Relaxed structures from a DFT study of H at the coincidence interface of Al(111) with Ti-terminated TiN(111)

They can include metastable forms and reference structures, such as a clean host or a free molecule. Learned potentials proposed many of the starting structures, and made any amorphous part.

A slab (Al76HN36Ti48, net moment 7.2 μB), relaxed in r2SCAN with the first 37 atoms held:
161
Lattice="9.8873 2.4465 0 -7.0623 7.3394 0 0 0 34.39" pbc="T T F"
N 0.51 1.651 12.613
N 8.289 2.085 12.632
N -2.309 2.472 12.582
N 5.453 2.889 12.619
N 2.589 3.69 12.619
N -0.232 4.516 12.582
N -3.04 5.293 12.582
N 4.727 5.708 12.613
N -5.85 6.095 12.632
N 1.868 6.548 12.632
N -0.93 7.368 12.613
N -3.735 8.148 12.619
Ti 4.965 1.277 13.782
Ti 2.176 2.038 13.782
Ti -0.648 2.907 13.762
Ti 7.121 3.331 13.797
Ti -3.494 3.637 13.762
Ti 4.229 4.073 13.782
Ti 1.372 4.914 13.797
Ti -1.438 5.737 13.762
Ti -4.186 6.482 13.797
Ti 3.514 6.868 13.76
Ti -6.95 7.361 13.76
Ti 0.68 7.838 13.76
Al 3.79 2.463 16.039
Al 6.525 2.105 16.068
Al -1.913 2.465 16.087
Al 0.879 2.618 16.066
Al -0.423 4.862 16.087
Al 5.38 4.905 16.066
Al -3.244 4.954 16.087
Al 2.732 5.011 16.068
Al -1.952 7.204 16.066
Al -4.95 7.612 16.068
Al 9.144 2.447 16.217
Al 1.126 7.108 16.217
Al 3.923 7.62 16.217
Ti 0.024 0.018 6.502
Ti 4.966 1.243 6.5
Ti 2.143 2.056 6.5
Ti -0.682 2.872 6.501
Ti 7.084 3.28 6.501
Ti -3.509 3.687 6.501
Ti 4.259 4.094 6.5
Ti 1.436 4.91 6.501
Ti -1.39 5.728 6.501
Ti -4.214 6.543 6.502
Ti 3.553 6.948 6.502
Ti 0.728 7.766 6.502
N 1.673 0.423 7.645
N -1.152 1.24 7.643
N 6.616 1.65 7.645
N 3.79 2.463 7.647
N 0.965 3.279 7.644
N -1.86 4.094 7.641
N 5.908 4.502 7.644
N -4.687 4.908 7.643
N 3.081 5.317 7.645
N 0.258 6.135 7.643
N -2.567 6.949 7.644
N 2.377 8.172 7.644
Ti 3.319 0.832 8.865
Ti 0.497 1.647 8.862
Ti 8.265 2.056 8.863
Ti -2.329 2.462 8.86
Ti 5.438 2.871 8.865
Ti 2.612 3.687 8.865
Ti -0.212 4.505 8.86
Ti -3.04 5.317 8.86
Ti 4.729 5.723 8.862
Ti -5.863 6.13 8.864
Ti 1.904 6.543 8.863
Ti -0.919 7.359 8.862
N 0.029 0.014 10.134
N 4.968 1.244 10.135
N 2.145 2.052 10.135
N -0.679 2.871 10.125
N 7.09 3.282 10.13
N -3.51 3.683 10.125
N 4.256 4.093 10.135
N 1.431 4.912 10.131
N -1.391 5.729 10.125
N -4.214 6.536 10.131
N 3.549 6.945 10.134
N 0.729 7.77 10.134
Ti -1.146 1.236 11.402
Ti 6.62 1.66 11.4
Ti 3.79 2.462 11.402
Ti 0.968 3.274 11.397
Ti -1.861 4.093 11.385
Ti 5.903 4.5 11.397
Ti -4.692 4.903 11.402
Ti 3.07 5.315 11.4
Ti 0.258 6.141 11.402
Ti -2.565 6.953 11.397
Ti -5.383 7.752 11.4
Ti 2.377 8.171 11.407
Al -0.46 1.645 18.432
Al 5.189 1.631 18.415
Al 2.375 1.671 18.421
Al -1.861 4.092 18.42
Al 0.993 4.098 18.412
Al 3.814 4.088 18.419
Al 6.606 4.069 18.411
Al -0.435 6.52 18.43
Al -3.287 6.558 18.407
Al 5.213 6.553 18.428
Al 2.428 6.532 18.483
Al -6.109 6.585 18.488
Al 0.937 8.951 18.482
Al -0.452 3.284 20.716
Al 2.376 3.288 20.74
Al 5.199 3.277 20.732
Al 8.015 3.28 20.735
Al -4.672 5.727 20.738
Al -1.868 5.719 20.716
Al 0.958 5.72 20.744
Al 3.798 5.719 20.748
Al 6.62 5.722 20.715
Al -3.279 8.175 20.735
Al -0.464 8.163 20.747
Al 0.96 0.846 20.761
Al 2.371 8.17 20.764
Al 0.947 2.479 23.04
Al 3.775 2.467 23.042
Al 6.602 2.477 23.05
Al -0.457 4.924 23.045
Al 5.192 4.921 23.042
Al -4.679 7.36 23.047
Al -1.866 7.367 23.046
Al 3.79 7.364 23.028
Al -1.873 2.492 23.056
Al 9.433 2.494 23.057
Al -3.272 4.914 23.068
Al 2.355 4.913 23.054
Al 0.945 7.364 23.056
Al 5.178 1.63 25.325
Al 2.35 1.668 25.342
Al 3.757 4.103 25.321
Al 6.59 4.075 25.312
Al -6.118 6.582 25.331
Al 2.38 6.562 25.309
Al 0.95 8.994 25.342
Al -0.488 1.7 25.374
Al -1.867 4.11 25.427
Al 0.904 4.102 25.396
Al -3.274 6.521 25.374
Al -0.488 6.528 25.389
Al 5.202 6.564 25.362
Al 0.907 0.913 27.639
Al 2.337 3.306 27.645
Al 3.789 5.731 27.601
Al 6.557 5.674 27.637
Al 1.042 5.82 27.61
Al -3.285 8.19 27.624
Al 5.141 3.281 27.652
Al 7.994 3.285 27.654
Al -4.659 5.785 27.663
Al -0.448 8.19 27.658
Al 2.459 8.203 27.662
H -3.453 4.737 28.541

A slab (Al76N36Ti48, net moment 7.2 μB), relaxed in r2SCAN with the first 37 atoms held:
160
Lattice="9.8873 2.4465 0 -7.0623 7.3394 0 0 0 34.39" pbc="T T F"
N 0.511 1.652 12.613
N 8.289 2.085 12.632
N -2.309 2.472 12.582
N 5.453 2.889 12.619
N 2.589 3.69 12.619
N -0.232 4.516 12.582
N -3.04 5.293 12.582
N 4.727 5.708 12.613
N -5.85 6.095 12.632
N 1.868 6.548 12.632
N -0.93 7.368 12.613
N -3.736 8.148 12.619
Ti 4.965 1.277 13.782
Ti 2.176 2.038 13.782
Ti -0.648 2.907 13.762
Ti 7.121 3.331 13.797
Ti -3.494 3.637 13.762
Ti 4.229 4.073 13.782
Ti 1.372 4.914 13.797
Ti -1.438 5.737 13.762
Ti -4.186 6.482 13.797
Ti 3.514 6.868 13.76
Ti -6.95 7.361 13.76
Ti 0.68 7.838 13.76
Al 3.79 2.463 16.039
Al 6.525 2.105 16.068
Al -1.913 2.465 16.087
Al 0.879 2.618 16.066
Al -0.423 4.862 16.087
Al 5.38 4.905 16.066
Al -3.244 4.954 16.087
Al 2.732 5.011 16.068
Al -1.952 7.204 16.066
Al -4.951 7.612 16.068
Al 9.144 2.446 16.217
Al 1.127 7.108 16.217
Al 3.923 7.62 16.217
Ti 0.024 0.018 6.503
Ti 4.966 1.243 6.501
Ti 2.143 2.056 6.501
Ti -0.683 2.871 6.501
Ti 7.084 3.28 6.502
Ti -3.51 3.687 6.502
Ti 4.259 4.094 6.501
Ti 1.435 4.91 6.502
Ti -1.39 5.727 6.501
Ti -4.214 6.543 6.502
Ti 3.553 6.948 6.503
Ti 0.728 7.766 6.503
N 1.672 0.423 7.646
N -1.152 1.24 7.643
N 6.615 1.65 7.646
N 3.789 2.463 7.647
N 0.965 3.279 7.645
N -1.861 4.094 7.642
N 5.907 4.501 7.645
N -4.687 4.908 7.644
N 3.08 5.317 7.646
N 0.257 6.135 7.643
N -2.567 6.949 7.645
N 2.377 8.172 7.644
Ti 3.318 0.832 8.865
Ti 0.497 1.647 8.862
Ti 8.265 2.056 8.864
Ti -2.329 2.461 8.861
Ti 5.438 2.871 8.865
Ti 2.612 3.687 8.865
Ti -0.212 4.505 8.861
Ti -3.04 5.316 8.861
Ti 4.729 5.723 8.863
Ti -5.863 6.13 8.864
Ti 1.904 6.543 8.864
Ti -0.92 7.359 8.862
N 0.029 0.014 10.134
N 4.968 1.244 10.135
N 2.145 2.052 10.136
N -0.679 2.871 10.125
N 7.089 3.281 10.131
N -3.511 3.683 10.125
N 4.256 4.093 10.135
N 1.431 4.912 10.131
N -1.392 5.729 10.125
N -4.214 6.535 10.131
N 3.549 6.945 10.134
N 0.728 7.77 10.134
Ti -1.146 1.236 11.402
Ti 6.62 1.659 11.4
Ti 3.79 2.462 11.402
Ti 0.968 3.274 11.397
Ti -1.86 4.093 11.385
Ti 5.904 4.5 11.398
Ti -4.693 4.903 11.402
Ti 3.07 5.315 11.4
Ti 0.258 6.141 11.402
Ti -2.565 6.953 11.397
Ti -5.383 7.752 11.4
Ti 2.377 8.171 11.407
Al -0.454 1.648 18.432
Al 5.194 1.632 18.421
Al 2.38 1.67 18.421
Al -1.856 4.093 18.424
Al 0.998 4.099 18.412
Al 3.819 4.089 18.42
Al 6.612 4.07 18.411
Al -0.431 6.523 18.431
Al -3.282 6.56 18.41
Al 5.216 6.556 18.431
Al 2.432 6.53 18.483
Al -6.105 6.587 18.484
Al 0.941 8.952 18.485
Al -0.448 3.289 20.717
Al 2.384 3.29 20.742
Al 5.204 3.279 20.733
Al 8.02 3.285 20.737
Al -4.669 5.728 20.74
Al -1.862 5.728 20.718
Al 0.965 5.725 20.746
Al 6.624 5.723 20.72
Al -3.274 8.176 20.738
Al 0.965 0.85 20.76
Al 3.806 5.722 20.751
Al -0.459 8.168 20.754
Al 2.375 8.175 20.763
Al 0.954 2.48 23.041
Al 3.78 2.474 23.048
Al -0.452 4.924 23.046
Al 5.198 4.923 23.046
Al -1.855 7.37 23.049
Al 3.797 7.371 23.031
Al -1.868 2.496 23.061
Al 6.609 2.483 23.057
Al 9.438 2.499 23.062
Al -3.262 4.918 23.053
Al 2.354 4.915 23.053
Al -4.671 7.365 23.052
Al 0.95 7.366 23.064
Al 2.357 1.672 25.343
Al 5.192 1.658 25.336
Al 3.758 4.107 25.325
Al 6.6 4.114 25.336
Al -6.096 6.581 25.341
Al 2.393 6.565 25.316
Al 5.208 6.561 25.332
Al 0.966 9.005 25.35
Al -0.475 1.706 25.378
Al -1.856 4.127 25.434
Al 0.916 4.111 25.397
Al -3.259 6.532 25.358
Al -0.481 6.538 25.397
Al 0.918 0.922 27.643
Al 2.363 3.312 27.647
Al 5.156 3.298 27.644
Al 6.589 5.711 27.649
Al -4.649 5.782 27.645
Al 1.078 5.823 27.616
Al 3.847 5.764 27.634
Al -3.267 8.183 27.634
Al 8.008 3.287 27.663
Al -0.436 8.192 27.662
Al 2.456 8.213 27.659
